Relaxed structures: In0.3125Al0.625Ga0.0625As0.6875Sb0.3125/In0.375Al0.5625Ga0.0625As on In0.25Al0.75As(001)

Each layer is strained to the substrate's lattice, and an alloy is one quasirandom cell.

Bulk In0.3125Al0.625Ga0.0625As0.6875Sb0.3125, strained in its (001) plane (10 Al, 11 As, 1 Ga, 5 In and 5 Sb atoms), relaxed in r2SCAN+rVV10:
32
Lattice="8.1614 0 0 0 8.1614 0 0 0 12.2171" pbc="T T T"
Al 4.066 4.018 0.846
Al 4.063 0.074 0.856
Ga 8.16 4.178 0.861
In 0.013 8.042 0.882
As 6.086 4.163 2.217
As 2.072 4.08 2.309
As 5.993 8.09 2.305
As 2.168 0.021 2.402
Al 2.205 6.11 3.722
Al 5.965 6.106 3.695
Al 2.095 2.066 3.814
In 6.097 2.067 3.784
Sb 8.154 6.123 5.097
As 0.095 2.045 5.196
As 4.1 6.106 5.289
As 4.021 2.049 5.399
In 8.117 0.067 6.848
In 8.122 4.019 6.85
Al 4.146 4.119 6.752
Al 4.137 8.117 6.757
As 6.002 4.164 8.336
As 6.005 8.07 8.352
Sb 2.148 0 8.485
Sb 2.17 4.076 8.46
Al 6.145 6.103 9.847
In 5.978 2.046 9.869
Al 2.209 2.052 10.089
Al 1.94 6.102 10.063
As 8.086 6.026 11.419
Sb 0.037 2.114 11.509
Sb 4.095 6.129 11.516
As 4.053 2.042 11.648

A superlattice of the two layers (29 Al, 42 As, 3 Ga, 16 In and 6 Sb atoms), relaxed in r2SCAN:
96
Lattice="8.1614 0 0 0 8.1614 0 0 0 35.9279" pbc="T T T"
Al 4.099 0.013 0.755
Al 4.098 4.074 0.778
Ga 8.157 4.096 0.831
In 0.01 8.144 0.84
As 2.092 4.055 2.239
As 6.089 4.154 2.195
As 2.198 0.033 2.312
As 5.99 8.089 2.265
Al 2.199 6.109 3.642
Al 5.987 6.106 3.661
Al 2.123 2.057 3.765
In 6.071 2.06 3.759
As 0.101 2.043 5.141
Sb 0.011 6.125 5.067
As 4.093 6.106 5.234
As 4.012 2.045 5.389
Al 4.14 4.127 6.725
Al 4.131 8.106 6.732
In 8.125 0.074 6.818
In 8.132 4.013 6.819
As 6.002 4.165 8.31
As 6.006 8.069 8.324
Sb 2.149 0 8.471
Sb 2.173 4.079 8.451
Al 6.134 6.106 9.832
In 5.971 2.044 9.856
Al 2.212 2.051 10.083
Al 1.938 6.106 10.058
As 8.078 6.033 11.404
Sb 0.034 2.117 11.499
Sb 4.09 6.141 11.527
As 4.049 2.035 11.658
Al 4.053 0.078 13.115
Al 4.055 4.019 13.07
Ga 8.15 4.188 13.068
In -0.001 8.044 13.095
As 6.082 4.169 14.435
As 2.053 4.094 14.53
As 6.001 8.098 14.556
As 2.131 0.021 14.651
Al 5.959 6.1 15.936
Al 2.049 2.086 16.045
In 6.122 2.088 16.028
Al 2.179 6.106 15.981
Sb 8.127 6.041 17.39
As 0.088 2.133 17.52
As 4.096 6.106 17.531
As 4.002 2.057 17.569
Al 4.098 -0.001 18.953
Al 8.129 4.021 19.044
Al 4.093 4.082 18.969
In 8.121 0.049 19.074
As 2.051 4.085 20.321
As 2.172 8.157 20.431
As 6.089 4.061 20.473
As 5.966 0.012 20.583
Al 6.078 6.088 21.941
In 2.098 2.077 21.972
Al 6.064 2.068 21.969
In 2.08 6.085 21.978
As 8.065 2.037 23.382
As 8.054 6.119 23.387
As 4.183 2.15 23.541
As 4.19 6.009 23.517
Al 4.114 4.086 25.028
In 8.131 4.078 25.011
In 4.112 8.153 25.024
In 8.132 8.159 25.009
As 2.145 4.075 26.51
As 6.015 4.08 26.557
As 2.039 8.159 26.62
As 6.128 8.159 26.668
Al 2.078 2.067 27.975
Al 6.096 2.069 27.971
Ga 2.081 6.086 27.976
Al 6.098 6.089 27.971
As 8.153 2.155 29.307
As 8.152 6.006 29.314
As 4.105 2.032 29.422
As 4.11 6.123 29.432
In 8.12 0 30.803
Al 4.119 4.073 30.818
Al 8.127 4.079 30.823
Al 4.126 0.002 30.851
As 2.048 4.071 32.11
As 2.129 0.008 32.228
As 6.114 4.082 32.307
As 6.042 8.159 32.424
In 2.056 2.081 33.783
Al 6.11 2.075 33.788
In 2.08 6.079 33.753
Al 6.099 6.085 33.795
As 8.097 6.023 35.236
As 4.181 2.058 35.309
As 8.072 2.134 35.273
As 4.166 6.108 35.321
